Relaxed structures: MgPSe3 on BiTeCl

In the stack, the two sheets are strained by up to about 3% to share a cell.

The stack (Bi9Cl9Mg8P8Se24Te9), relaxed in r2SCAN+rVV10:
67
Lattice="12.762 0 0 -6.381 11.0522 0 0 0 24.235" pbc="T T F"
Te 2.126 1.226 7.003
Te 6.379 1.229 7.003
Te 10.637 1.229 7.003
Te -0.001 4.913 7.004
Te 4.255 4.913 7.003
Te 8.508 4.911 7.003
Te -2.126 8.597 7.003
Te 2.126 8.595 7.003
Te 6.379 8.598 7.003
Bi 0 0 8.763
Bi 4.253 0.001 8.764
Bi 8.508 0 8.77
Bi -2.127 3.685 8.763
Bi 2.127 3.684 8.77
Bi 6.381 3.683 8.763
Bi -4.254 7.369 8.77
Bi 0 7.368 8.766
Bi 4.253 7.369 8.764
Cl 8.506 2.449 10.385
Cl 0.01 2.464 10.374
Cl 4.247 2.458 10.385
Cl -2.134 6.143 10.387
Cl 2.125 6.133 10.388
Cl 6.389 6.146 10.373
Cl -4.254 9.816 10.386
Cl 0.01 9.83 10.376
Cl 4.244 9.825 10.386
Se 2.474 0.172 13.805
Se 8.85 0.163 13.791
Se -0.773 2.039 13.819
Se 5.624 2.041 13.801
Se 2.414 3.827 13.792
Se 8.797 3.839 13.805
Se -0.717 5.687 13.796
Se 5.652 5.686 13.816
Se -3.955 7.568 13.794
Se 2.429 7.573 13.795
Se -0.78 9.352 13.808
Se 5.613 9.352 13.806
P 0.31 3.852 14.407
P 6.692 3.853 14.41
P -2.885 9.38 14.407
P 3.503 9.382 14.404
Mg 0.312 0.168 15.486
Mg 6.693 0.169 15.484
Mg -2.879 5.695 15.486
Mg 3.503 5.694 15.485
Mg 3.503 2.012 15.559
Mg 9.884 2.013 15.561
Mg 0.312 7.538 15.56
Mg 6.693 7.539 15.561
P 0.31 3.854 16.625
P 6.69 3.854 16.626
P -2.884 9.381 16.625
P 3.5 9.381 16.624
Se 4.574 0.136 17.237
Se 10.954 0.137 17.239
Se 1.339 2.019 17.237
Se 7.721 2.018 17.237
Se -1.794 3.881 17.239
Se 4.586 3.879 17.239
Se 1.384 5.663 17.237
Se 7.764 5.664 17.238
Se -1.852 7.545 17.236
Se 4.528 7.546 17.236
Se -4.986 9.406 17.24
Se 1.396 9.406 17.237
